Relaxed structures from a DFT study of the Σ51 (1 1 10)[1-10] symmetric tilt grain boundary in bcc Mo

They can include metastable forms and reference structures, such as a clean host or a free molecule. Learned potentials proposed many of the starting structures, and made any amorphous part.

One form of the boundary (Mo80), relaxed in r2SCAN:
80
Lattice="4.4559 0 0 0 11.2505 0 0 0 25.3901" pbc="T T T"
Mo 2.228 6.727 0.09
Mo 0 8.93 0.4
Mo 2.228 11.129 0.614
Mo 0 2.098 0.795
Mo 2.228 4.316 1.118
Mo 0 6.531 1.625
Mo 2.228 8.704 2.003
Mo 0 10.893 2.185
Mo 2.228 1.871 2.341
Mo 0 4.124 2.601
Mo 2.228 6.334 3.225
Mo 0 8.479 3.624
Mo 2.228 10.669 3.78
Mo 0 1.635 3.862
Mo 2.228 3.915 4.088
Mo 0 6.168 4.807
Mo 2.228 1.472 5.399
Mo 2.228 8.284 5.378
Mo 0 10.523 5.368
Mo 0 3.688 5.473
Mo 0 1.472 6.943
Mo 2.228 3.688 6.869
Mo 0 8.284 6.964
Mo 2.228 10.523 6.974
Mo 2.228 6.168 7.535
Mo 0 3.915 8.254
Mo 2.228 1.635 8.48
Mo 0 10.669 8.562
Mo 2.228 8.479 8.719
Mo 0 6.334 9.117
Mo 2.228 4.124 9.742
Mo 0 1.871 10.001
Mo 2.228 10.893 10.157
Mo 0 8.704 10.339
Mo 2.228 6.531 10.717
Mo 0 4.316 11.224
Mo 2.228 2.098 11.547
Mo 0 11.129 11.728
Mo 2.228 8.93 11.942
Mo 0 6.727 12.252
Mo 2.228 4.524 12.785
Mo 0 2.32 13.095
Mo 2.228 0.121 13.31
Mo 0 9.152 13.491
Mo 2.228 6.935 13.813
Mo 0 4.72 14.32
Mo 2.228 2.547 14.698
Mo 0 0.358 14.88
Mo 2.228 9.38 15.036
Mo 0 7.126 15.296
Mo 2.228 4.917 15.92
Mo 0 2.771 16.319
Mo 2.228 0.582 16.475
Mo 0 9.615 16.557
Mo 2.228 7.335 16.783
Mo 0 5.082 17.502
Mo 0 0.728 18.063
Mo 2.228 2.967 18.073
Mo 2.228 9.778 18.094
Mo 0 7.563 18.168
Mo 2.228 7.563 19.564
Mo 0 9.778 19.638
Mo 2.228 0.728 19.669
Mo 0 2.967 19.659
Mo 2.228 5.082 20.23
Mo 0 7.335 20.949
Mo 2.228 9.615 21.175
Mo 0 0.582 21.257
Mo 2.228 2.771 21.414
Mo 0 4.917 21.812
Mo 2.228 7.126 22.437
Mo 0 9.38 22.696
Mo 2.228 0.358 22.852
Mo 0 2.547 23.034
Mo 2.228 4.72 23.412
Mo 0 6.935 23.919
Mo 2.228 9.152 24.242
Mo 0 0.121 24.423
Mo 2.228 2.32 24.637
Mo 0 4.524 24.947

One form of the boundary (Mo160), relaxed in r2SCAN:
160
Lattice="8.9117 0 0 0 11.2505 0 0 0 25.3029" pbc="T T T"
Mo 1.122 11.145 0.237
Mo 5.563 11.145 0.212
Mo 7.796 2.095 0.645
Mo 3.343 2.092 0.687
Mo 1.122 4.289 0.93
Mo 5.561 4.286 0.921
Mo 3.344 6.515 1.122
Mo 7.795 6.5 1.098
Mo 1.121 8.724 1.33
Mo 5.563 8.726 1.317
Mo 7.793 10.951 1.707
Mo 3.345 10.953 1.805
Mo 1.119 1.902 2.264
Mo 5.565 1.902 2.256
Mo 3.343 4.037 2.549
Mo 7.797 4.08 2.503
Mo 1.12 6.264 2.661
Mo 5.564 6.265 2.657
Mo 7.797 8.493 2.803
Mo 3.342 8.548 2.876
Mo 1.133 10.767 3.287
Mo 5.548 10.765 3.274
Mo 7.796 1.754 3.798
Mo 3.346 1.539 4.098
Mo 1.129 3.873 4.138
Mo 5.554 3.875 4.136
Mo 3.341 6.072 4.211
Mo 7.797 6.067 4.203
Mo 1.098 8.297 4.311
Mo 5.583 8.292 4.305
Mo 7.793 10.542 4.582
Mo 0.985 1.561 5.775
Mo 5.704 1.562 5.775
Mo 3.343 3.731 5.775
Mo 7.798 3.778 5.775
Mo 1.117 5.993 5.775
Mo 5.567 5.993 5.775
Mo 3.345 8.192 5.775
Mo 7.793 8.159 5.775
Mo 2.061 10.56 5.775
Mo 4.646 10.555 5.775
Mo 7.793 10.542 6.969
Mo 1.098 8.297 7.24
Mo 5.583 8.292 7.246
Mo 3.341 6.072 7.34
Mo 7.797 6.067 7.348
Mo 1.129 3.873 7.413
Mo 5.554 3.875 7.415
Mo 3.346 1.539 7.453
Mo 7.796 1.754 7.753
Mo 1.133 10.767 8.264
Mo 5.548 10.765 8.277
Mo 3.342 8.548 8.675
Mo 7.797 8.493 8.748
Mo 1.12 6.264 8.89
Mo 5.564 6.265 8.894
Mo 3.343 4.037 9.002
Mo 7.797 4.08 9.048
Mo 1.119 1.902 9.287
Mo 5.565 1.902 9.294
Mo 3.345 10.953 9.746
Mo 7.793 10.951 9.844
Mo 1.121 8.724 10.22
Mo 5.563 8.726 10.234
Mo 3.344 6.515 10.429
Mo 7.795 6.5 10.452
Mo 1.122 4.289 10.621
Mo 5.561 4.286 10.63
Mo 3.343 2.092 10.864
Mo 7.796 2.095 10.906
Mo 1.122 11.145 11.313
Mo 5.563 11.145 11.339
Mo 3.343 8.941 11.752
Mo 7.796 8.943 11.771
Mo 1.117 6.73 11.992
Mo 5.567 6.735 12.011
Mo 3.345 4.515 12.191
Mo 7.795 4.52 12.21
Mo 1.115 2.308 12.431
Mo 5.569 2.309 12.45
Mo 3.349 0.105 12.864
Mo 7.79 0.105 12.889
Mo 1.116 9.156 13.296
Mo 5.569 9.158 13.338
Mo 3.35 6.964 13.572
Mo 7.789 6.962 13.582
Mo 1.116 4.75 13.75
Mo 5.568 4.736 13.774
Mo 3.348 2.525 13.969
Mo 7.791 2.526 13.982
Mo 1.119 0.299 14.358
Mo 5.567 0.298 14.456
Mo 3.347 9.348 14.908
Mo 7.792 9.349 14.916
Mo 1.115 7.171 15.154
Mo 5.569 7.214 15.2
Mo 3.348 4.985 15.308
Mo 7.792 4.987 15.313
Mo 5.569 2.703 15.528
Mo 1.115 2.757 15.454
Mo 3.364 0.486 15.925
Mo 7.778 0.484 15.938
Mo 1.116 9.497 16.449
Mo 5.566 9.711 16.749
Mo 3.358 7.375 16.787
Mo 7.782 7.377 16.789
Mo 1.115 5.183 16.855
Mo 5.57 5.179 16.862
Mo 3.328 2.959 16.956
Mo 7.814 2.953 16.962
Mo 1.119 0.709 17.233
Mo 4.265 0.696 18.427
Mo 6.851 0.69 18.427
Mo 1.119 3.092 18.427
Mo 5.567 3.059 18.427
Mo 3.345 5.258 18.427
Mo 7.795 5.258 18.427
Mo 1.114 7.472 18.427
Mo 5.568 7.519 18.427
Mo 3.208 9.689 18.427
Mo 7.927 9.689 18.427
Mo 1.119 0.709 19.62
Mo 3.328 2.959 19.897
Mo 7.814 2.953 19.892
Mo 1.115 5.183 19.999
Mo 5.57 5.179 19.991
Mo 3.358 7.375 20.066
Mo 7.782 7.377 20.064
Mo 5.566 9.711 20.104
Mo 1.116 9.497 20.405
Mo 3.364 0.486 20.928
Mo 7.778 0.484 20.916
Mo 5.569 2.703 21.326
Mo 1.115 2.757 21.399
Mo 3.348 4.985 21.546
Mo 7.792 4.987 21.541
Mo 1.115 7.171 21.699
Mo 5.569 7.214 21.654
Mo 3.347 9.348 21.946
Mo 7.792 9.349 21.938
Mo 5.567 0.298 22.397
Mo 1.119 0.299 22.496
Mo 3.348 2.525 22.885
Mo 7.791 2.526 22.872
Mo 5.568 4.736 23.08
Mo 1.116 4.75 23.104
Mo 3.35 6.964 23.282
Mo 7.789 6.962 23.272
Mo 5.569 9.158 23.515
Mo 1.116 9.156 23.558
Mo 3.349 0.105 23.99
Mo 7.79 0.105 23.965
Mo 1.115 2.308 24.422
Mo 5.569 2.309 24.404
Mo 7.795 4.52 24.643
Mo 3.345 4.515 24.662
Mo 5.567 6.735 24.843
Mo 1.117 6.73 24.862
Mo 3.343 8.941 25.102
Mo 7.796 8.943 25.083

One form of the boundary (Mo162), relaxed in r2SCAN:
162
Lattice="8.9117 0 0 0 11.2505 0 0 0 25.6112" pbc="T T T"
Mo 6.684 1.245 0.437
Mo 2.228 1.251 0.474
Mo 4.457 3.463 0.776
Mo 8.911 3.463 0.776
Mo 2.228 5.666 0.988
Mo 6.684 5.671 0.973
Mo -0.001 7.867 1.198
Mo 4.456 7.867 1.198
Mo 2.228 10.079 1.533
Mo 6.684 10.08 1.501
Mo 0.007 1.042 1.991
Mo 4.449 1.042 1.991
Mo 6.684 3.24 2.33
Mo 2.228 3.235 2.363
Mo 0.004 5.431 2.564
Mo 4.452 5.431 2.564
Mo 6.684 7.642 2.743
Mo 2.228 7.654 2.764
Mo 0 9.861 3.039
Mo 4.456 9.861 3.039
Mo 6.684 0.844 3.52
Mo 2.228 0.84 3.563
Mo 0 3.033 3.95
Mo 4.456 3.033 3.95
Mo 6.684 5.203 4.149
Mo 2.228 5.178 4.168
Mo -0.001 7.402 4.297
Mo 4.457 7.402 4.297
Mo 6.684 9.66 4.52
Mo 2.228 9.7 4.577
Mo 4.549 0.652 5.056
Mo 8.818 0.652 5.056
Mo 6.684 2.833 5.58
Mo 2.228 2.702 5.689
Mo 0.005 5.008 5.756
Mo 4.451 5.008 5.756
Mo 2.228 7.186 5.829
Mo 6.684 7.198 5.839
Mo 4.5 9.421 5.986
Mo 8.868 9.421 5.986
Mo 6.684 0.524 6.773
Mo 0.983 0.405 7.403
Mo 3.473 0.405 7.403
Mo 4.511 2.728 7.398
Mo 8.857 2.728 7.398
Mo 2.228 4.872 7.38
Mo 6.684 4.903 7.384
Mo 4.46 7.091 7.392
Mo 8.907 7.091 7.392
Mo 2.228 9.252 7.398
Mo 6.684 9.28 7.448
Mo 4.465 9.367 8.844
Mo 8.903 9.367 8.844
Mo 2.228 7.142 8.942
Mo 0 4.956 9.009
Mo 4.456 4.956 9.009
Mo 6.684 7.137 8.956
Mo 2.228 2.673 9.059
Mo 6.684 2.728 9.088
Mo 4.568 0.6 9.707
Mo 8.8 0.6 9.707
Mo 2.228 9.631 10.224
Mo 6.684 9.592 10.288
Mo 0.005 7.326 10.491
Mo 4.451 7.326 10.491
Mo 2.228 5.107 10.599
Mo 6.684 5.126 10.607
Mo 4.467 2.957 10.808
Mo 8.901 2.957 10.808
Mo 2.228 0.775 11.194
Mo 6.684 0.773 11.261
Mo 0.003 9.794 11.761
Mo 4.453 9.794 11.761
Mo 2.228 7.572 12.016
Mo 6.684 7.567 12.039
Mo 0.003 5.35 12.205
Mo 4.453 5.35 12.205
Mo 2.228 3.154 12.401
Mo 6.684 3.165 12.426
Mo 0.001 0.972 12.789
Mo 4.455 0.972 12.789
Mo 2.228 10.006 13.242
Mo 6.684 10 13.28
Mo 0.001 7.787 13.582
Mo 4.455 7.787 13.582
Mo 2.228 5.579 13.778
Mo 6.684 5.584 13.794
Mo 0.001 3.384 14.003
Mo 4.455 3.384 14.003
Mo 2.228 1.171 14.306
Mo 6.684 1.172 14.338
Mo 4.462 10.209 14.797
Mo 8.905 10.209 14.797
Mo 2.228 8.01 15.136
Mo 6.684 8.015 15.168
Mo 4.46 5.819 15.37
Mo 8.907 5.819 15.37
Mo 2.228 3.609 15.549
Mo 6.684 3.596 15.569
Mo 0 1.389 15.844
Mo 4.455 1.389 15.844
Mo 2.228 10.407 16.325
Mo 6.684 10.41 16.368
Mo 0 8.218 16.756
Mo 4.456 8.218 16.756
Mo 2.228 6.048 16.955
Mo 6.684 6.072 16.974
Mo 0.001 3.849 17.102
Mo 4.455 3.849 17.102
Mo 2.228 1.591 17.326
Mo 6.684 1.55 17.382
Mo 0.094 10.598 17.862
Mo 4.362 10.598 17.862
Mo 2.228 8.417 18.386
Mo 6.684 8.549 18.494
Mo 2.228 4.052 18.645
Mo 6.684 4.065 18.634
Mo 4.461 6.242 18.562
Mo 8.906 6.242 18.562
Mo 0.044 1.83 18.792
Mo 4.412 1.83 18.792
Mo 2.228 10.726 19.578
Mo 6.684 1.999 20.203
Mo 0.004 4.159 20.198
Mo 4.452 4.159 20.198
Mo 2.228 6.348 20.189
Mo 6.684 6.379 20.186
Mo 0.055 8.523 20.204
Mo 4.401 8.523 20.204
Mo 5.439 10.846 20.209
Mo 7.928 10.846 20.209
Mo 2.228 1.97 20.254
Mo 0.009 1.884 21.65
Mo 4.447 1.884 21.65
Mo 6.684 4.109 21.747
Mo 2.228 4.113 21.762
Mo 0 6.294 21.815
Mo 4.456 6.294 21.815
Mo 2.228 8.523 21.893
Mo 6.684 8.578 21.864
Mo 0.112 10.65 22.513
Mo 4.344 10.65 22.513
Mo 6.684 1.619 23.03
Mo 2.228 1.659 23.093
Mo 4.461 3.925 23.297
Mo 8.907 3.925 23.297
Mo 2.228 6.125 23.413
Mo 6.684 6.144 23.405
Mo 0.011 8.293 23.614
Mo 4.445 8.293 23.614
Mo 6.684 10.475 24
Mo 2.228 10.478 24.067
Mo 4.458 1.457 24.567
Mo 8.909 1.457 24.567
Mo 2.228 3.684 24.844
Mo 6.684 3.679 24.821
Mo 4.459 5.9 25.01
Mo 8.909 5.9 25.01
Mo 2.228 8.085 25.232
Mo 6.684 8.096 25.206
Mo -0.001 10.279 25.594
Mo 4.457 10.279 25.594

One form of the boundary (Mo80), relaxed in r2SCAN:
80
Lattice="4.4559 0 0 0 11.2505 0 0 0 25.3901" pbc="T T T"
Mo 2.228 8.93 0.234
Mo 0 11.129 0.449
Mo 2.228 2.098 0.63
Mo 0 4.316 0.952
Mo 2.228 6.531 1.459
Mo 0 8.704 1.838
Mo 2.228 10.893 2.019
Mo 0 1.871 2.175
Mo 2.228 4.124 2.435
Mo 0 6.334 3.059
Mo 2.228 8.479 3.458
Mo 0 10.669 3.615
Mo 2.228 1.635 3.696
Mo 0 3.915 3.923
Mo 2.228 6.168 4.641
Mo 0 1.472 5.233
Mo 0 8.284 5.213
Mo 2.228 10.523 5.203
Mo 2.228 3.688 5.307
Mo 0 3.688 6.704
Mo 2.228 1.472 6.777
Mo 2.228 8.284 6.798
Mo 0 10.523 6.808
Mo 0 6.168 7.37
Mo 2.228 3.915 8.088
Mo 0 1.635 8.315
Mo 2.228 10.669 8.396
Mo 0 8.479 8.553
Mo 2.228 6.334 8.951
Mo 0 4.124 9.576
Mo 2.228 1.871 9.835
Mo 0 10.893 9.992
Mo 2.228 8.704 10.173
Mo 0 6.531 10.551
Mo 2.228 4.316 11.058
Mo 0 2.098 11.381
Mo 2.228 11.129 11.562
Mo 0 8.93 11.777
Mo 2.228 6.727 12.087
Mo 0 4.524 12.619
Mo 2.228 2.32 12.929
Mo 0 0.121 13.144
Mo 2.228 9.152 13.325
Mo 0 6.935 13.647
Mo 2.228 4.72 14.154
Mo 0 2.547 14.533
Mo 2.228 0.358 14.714
Mo 0 9.38 14.87
Mo 2.228 7.126 15.13
Mo 0 4.917 15.754
Mo 2.228 2.771 16.153
Mo 0 0.582 16.31
Mo 2.228 9.615 16.391
Mo 0 7.335 16.618
Mo 2.228 5.082 17.336
Mo 2.228 0.728 17.898
Mo 0 2.967 17.908
Mo 0 9.778 17.928
Mo 2.228 7.563 18.002
Mo 0 7.563 19.399
Mo 0 0.728 19.503
Mo 2.228 2.967 19.493
Mo 2.228 9.778 19.472
Mo 0 5.082 20.065
Mo 2.228 7.335 20.783
Mo 0 9.615 21.01
Mo 2.228 0.582 21.091
Mo 0 2.771 21.248
Mo 2.228 4.917 21.647
Mo 0 7.126 22.271
Mo 2.228 9.38 22.531
Mo 0 0.358 22.687
Mo 2.228 2.547 22.868
Mo 0 4.72 23.246
Mo 2.228 6.935 23.754
Mo 0 9.152 24.076
Mo 2.228 0.121 24.257
Mo 0 2.32 24.472
Mo 2.228 4.524 24.782
Mo 0 6.727 25.314

One form of the boundary (Mo80), relaxed in r2SCAN:
80
Lattice="4.4559 0 0 0 11.2505 0 0 0 25.3827" pbc="T T T"
Mo 1.114 2.314 0.455
Mo 3.342 4.526 0.688
Mo 1.114 6.724 0.89
Mo 3.342 8.936 1.123
Mo 1.114 11.144 1.587
Mo 3.342 2.099 2.013
Mo 1.114 4.291 2.276
Mo 3.342 6.501 2.452
Mo 1.114 8.724 2.664
Mo 3.342 10.954 3.056
Mo 1.114 1.904 3.603
Mo 3.342 4.064 3.874
Mo 1.114 6.275 4.014
Mo 3.342 8.489 4.159
Mo 1.114 10.765 4.649
Mo 3.342 1.714 5.264
Mo 1.114 3.858 5.518
Mo 3.342 6.067 5.562
Mo 1.114 8.318 5.672
Mo 3.342 10.507 5.929
Mo 1.114 1.486 7.135
Mo 3.342 3.771 7.135
Mo 1.114 5.992 7.135
Mo 3.342 8.148 7.135
Mo 3.342 10.507 8.341
Mo 1.114 8.318 8.597
Mo 3.342 6.067 8.707
Mo 1.114 3.858 8.752
Mo 3.342 1.714 9.005
Mo 1.114 10.765 9.62
Mo 3.342 8.489 10.11
Mo 1.114 6.275 10.255
Mo 3.342 4.064 10.395
Mo 1.114 1.904 10.666
Mo 3.342 10.954 11.213
Mo 1.114 8.724 11.606
Mo 3.342 6.501 11.818
Mo 1.114 4.291 11.994
Mo 3.342 2.099 12.257
Mo 1.114 11.144 12.682
Mo 3.342 8.936 13.146
Mo 1.114 6.724 13.38
Mo 3.342 4.526 13.581
Mo 1.114 2.314 13.814
Mo 3.342 0.107 14.278
Mo 1.114 9.151 14.704
Mo 3.342 6.959 14.967
Mo 1.114 4.749 15.143
Mo 3.342 2.526 15.355
Mo 1.114 0.297 15.747
Mo 3.342 9.346 16.295
Mo 1.114 7.186 16.565
Mo 3.342 4.976 16.706
Mo 1.114 2.762 16.851
Mo 3.342 0.485 17.34
Mo 1.114 9.536 17.955
Mo 3.342 7.393 18.209
Mo 1.114 5.184 18.254
Mo 3.342 2.932 18.364
Mo 1.114 0.743 18.62
Mo 1.114 3.102 19.826
Mo 3.342 5.259 19.826
Mo 1.114 7.48 19.826
Mo 3.342 9.764 19.826
Mo 1.114 0.743 21.032
Mo 3.342 2.932 21.288
Mo 1.114 5.184 21.398
Mo 3.342 7.393 21.443
Mo 1.114 9.536 21.697
Mo 3.342 0.485 22.312
Mo 1.114 2.762 22.801
Mo 3.342 4.976 22.946
Mo 1.114 7.186 23.087
Mo 3.342 9.346 23.357
Mo 1.114 0.297 23.905
Mo 3.342 2.526 24.297
Mo 1.114 4.749 24.509
Mo 3.342 6.959 24.685
Mo 1.114 9.151 24.948
Mo 3.342 0.107 25.374

One form of the boundary (Mo82), relaxed in r2SCAN:
82
Lattice="4.4559 0 0 0 11.2505 0 0 0 25.7973" pbc="T T T"
Mo 0.682 4.321 0.038
Mo 2.925 6.527 0.299
Mo 0.667 8.74 0.573
Mo 2.848 10.948 0.93
Mo 0.619 1.911 1.266
Mo 2.935 4.106 1.622
Mo 0.753 6.292 1.863
Mo 2.932 8.527 2.102
Mo 0.539 10.74 2.479
Mo 2.723 1.72 2.808
Mo 0.789 3.925 3.247
Mo 3.094 6.082 3.425
Mo 0.847 8.313 3.6
Mo 2.557 10.588 4.089
Mo 0.224 1.44 4.296
Mo 3.293 3.823 5.005
Mo 1.082 5.94 5.04
Mo 3.312 8.106 5.059
Mo 2.076 1.365 5.823
Mo 4.224 10.576 5.976
Mo 1.326 8.243 6.524
Mo 3.549 6.03 6.662
Mo 1.405 3.884 6.813
Mo 4.006 1.676 7.306
Mo 1.72 10.691 7.622
Mo 3.729 8.48 8.001
Mo 1.453 6.238 8.233
Mo 3.735 4.058 8.469
Mo 1.624 1.859 8.837
Mo 3.847 10.896 9.171
Mo 1.557 8.686 9.536
Mo 3.749 6.467 9.797
Mo 1.543 4.267 10.055
Mo 3.808 2.077 10.38
Mo 1.589 11.115 10.723
Mo 3.795 8.902 11.067
Mo 1.545 6.703 11.359
Mo 3.775 4.494 11.634
Mo 1.568 2.296 11.931
Mo 3.816 0.082 12.277
Mo 1.576 9.12 12.624
Mo 3.774 6.929 12.937
Mo 1.53 4.724 13.198
Mo 3.789 2.511 13.472
Mo 1.608 0.303 13.829
Mo 3.837 9.34 14.164
Mo 1.521 7.144 14.52
Mo 3.703 4.959 14.761
Mo 1.524 2.724 15.001
Mo 3.917 0.51 15.378
Mo 1.732 9.531 15.707
Mo 3.667 7.325 16.145
Mo 1.362 5.169 16.323
Mo 3.609 2.937 16.498
Mo 1.898 0.663 16.987
Mo 4.232 9.81 17.194
Mo 3.374 5.31 17.939
Mo 1.163 7.428 17.903
Mo 1.144 3.144 17.958
Mo 2.38 9.885 18.722
Mo 0.232 0.675 18.875
Mo 3.13 3.007 19.422
Mo 0.907 5.221 19.561
Mo 3.051 7.367 19.712
Mo 0.45 9.574 20.205
Mo 2.736 0.56 20.521
Mo 0.727 2.771 20.899
Mo 3.003 5.013 21.132
Mo 0.721 7.192 21.367
Mo 2.832 9.392 21.735
Mo 0.608 0.355 22.07
Mo 2.899 2.565 22.434
Mo 0.707 4.783 22.696
Mo 2.913 6.984 22.954
Mo 0.648 9.173 23.278
Mo 2.866 0.135 23.621
Mo 0.661 2.348 23.965
Mo 2.911 4.548 24.257
Mo 0.681 6.757 24.533
Mo 2.888 8.955 24.829
Mo 0.64 11.168 25.176
Mo 2.88 2.13 25.523

One form of the boundary (Mo158), relaxed in r2SCAN:
158
Lattice="8.9117 0 0 0 11.2505 0 0 0 25.0787" pbc="T T T"
Mo 2.222 9.053 0.241
Mo 6.69 9.053 0.241
Mo 0 0.03 0.442
Mo 4.456 0.027 0.435
Mo 2.225 2.247 0.652
Mo 6.687 2.247 0.652
Mo 0 4.449 0.992
Mo 4.456 4.453 0.971
Mo 2.222 6.644 1.48
Mo 6.689 6.644 1.48
Mo 0 8.827 1.808
Mo 4.456 8.835 1.789
Mo 2.223 11.042 2.005
Mo 6.688 11.042 2.005
Mo 0 2.024 2.187
Mo 4.456 2.026 2.181
Mo 2.22 4.247 2.529
Mo 6.691 4.247 2.529
Mo 0 6.442 3.049
Mo 4.456 6.45 3.032
Mo 2.217 8.606 3.401
Mo 6.695 8.606 3.401
Mo 0 10.82 3.581
Mo 4.456 10.797 3.551
Mo 2.224 1.786 3.704
Mo 6.687 1.786 3.704
Mo 4.456 4.062 3.986
Mo 0 4.043 4.097
Mo 2.223 6.249 4.673
Mo 6.689 6.249 4.673
Mo 4.456 8.416 5.012
Mo 0 8.361 5.069
Mo 2.221 10.595 5.135
Mo 6.69 10.595 5.135
Mo 4.456 1.55 5.191
Mo 0 1.61 5.243
Mo 2.178 3.818 5.457
Mo 6.734 3.818 5.457
Mo 4.456 6.111 6.238
Mo 0 5.906 6.537
Mo 2.211 1.441 6.718
Mo 6.701 1.441 6.718
Mo 2.21 8.247 6.721
Mo 6.702 8.247 6.721
Mo 0 10.496 6.711
Mo 4.456 10.494 6.707
Mo 4.456 3.586 6.777
Mo 2.108 3.802 7.995
Mo 6.804 3.802 7.995
Mo 4.456 1.5 8.248
Mo 0 1.568 8.209
Mo 0 8.339 8.331
Mo 4.456 8.312 8.309
Mo 2.227 10.559 8.293
Mo 6.685 10.559 8.293
Mo 2.201 6.226 8.781
Mo 6.711 6.226 8.781
Mo 0 4.017 9.363
Mo 4.456 4.016 9.443
Mo 2.22 1.74 9.732
Mo 6.692 1.74 9.732
Mo 0 10.766 9.846
Mo 4.456 10.735 9.863
Mo 2.223 8.551 10.014
Mo 6.689 8.551 10.014
Mo 0 6.407 10.374
Mo 4.456 6.402 10.387
Mo 2.222 4.209 10.916
Mo 6.69 4.209 10.916
Mo 0 1.976 11.248
Mo 4.456 1.975 11.241
Mo 2.225 10.989 11.419
Mo 6.687 10.989 11.419
Mo 0 8.778 11.614
Mo 4.456 8.778 11.613
Mo 2.226 6.598 11.969
Mo 6.686 6.598 11.969
Mo 0 4.399 12.431
Mo 4.456 4.394 12.444
Mo 2.222 2.197 12.781
Mo 6.69 2.197 12.781
Mo 0 11.22 12.981
Mo 4.456 11.223 12.975
Mo 2.225 9.004 13.191
Mo 6.687 9.004 13.191
Mo 0 6.802 13.531
Mo 4.456 6.798 13.51
Mo 2.222 4.607 14.019
Mo 6.689 4.607 14.019
Mo 0 2.423 14.347
Mo 4.456 2.416 14.328
Mo 2.223 0.208 14.544
Mo 6.688 0.208 14.544
Mo 0 9.227 14.726
Mo 4.456 9.225 14.721
Mo 2.22 7.004 15.068
Mo 6.691 7.004 15.068
Mo 0 4.809 15.588
Mo 4.456 4.8 15.571
Mo 2.217 2.644 15.94
Mo 6.695 2.644 15.94
Mo 0 0.431 16.12
Mo 4.456 0.454 16.09
Mo 2.224 9.464 16.243
Mo 6.687 9.464 16.243
Mo 4.456 7.188 16.525
Mo 0 7.207 16.636
Mo 2.223 5.002 17.213
Mo 6.689 5.002 17.213
Mo 4.456 2.834 17.551
Mo 0 2.89 17.608
Mo 2.221 0.655 17.674
Mo 6.69 0.655 17.674
Mo 4.456 9.701 17.73
Mo 0 9.641 17.782
Mo 2.178 7.433 17.997
Mo 6.734 7.433 17.997
Mo 4.456 5.14 18.777
Mo 0 5.345 19.076
Mo 4.456 0.756 19.246
Mo 0 0.754 19.251
Mo 2.21 3.003 19.26
Mo 6.702 3.003 19.26
Mo 4.456 7.664 19.316
Mo 2.211 9.809 19.257
Mo 6.701 9.809 19.257
Mo 2.108 7.448 20.535
Mo 6.804 7.448 20.535
Mo 0 9.682 20.749
Mo 2.227 0.691 20.832
Mo 6.685 0.691 20.832
Mo 4.456 2.938 20.849
Mo 4.456 9.75 20.788
Mo 0 2.912 20.87
Mo 2.201 5.025 21.32
Mo 6.711 5.025 21.32
Mo 0 7.234 21.902
Mo 4.456 7.235 21.983
Mo 2.22 9.511 22.272
Mo 6.692 9.511 22.272
Mo 0 0.485 22.386
Mo 4.456 0.516 22.402
Mo 2.223 2.7 22.553
Mo 6.689 2.7 22.553
Mo 0 4.844 22.913
Mo 4.456 4.849 22.926
Mo 2.222 7.041 23.456
Mo 6.69 7.041 23.456
Mo 0 9.275 23.787
Mo 4.456 9.275 23.78
Mo 2.225 0.262 23.958
Mo 6.687 0.262 23.958
Mo 0 2.473 24.154
Mo 4.456 2.472 24.152
Mo 2.226 4.652 24.508
Mo 6.686 4.652 24.508
Mo 0 6.851 24.971
Mo 4.456 6.856 24.983
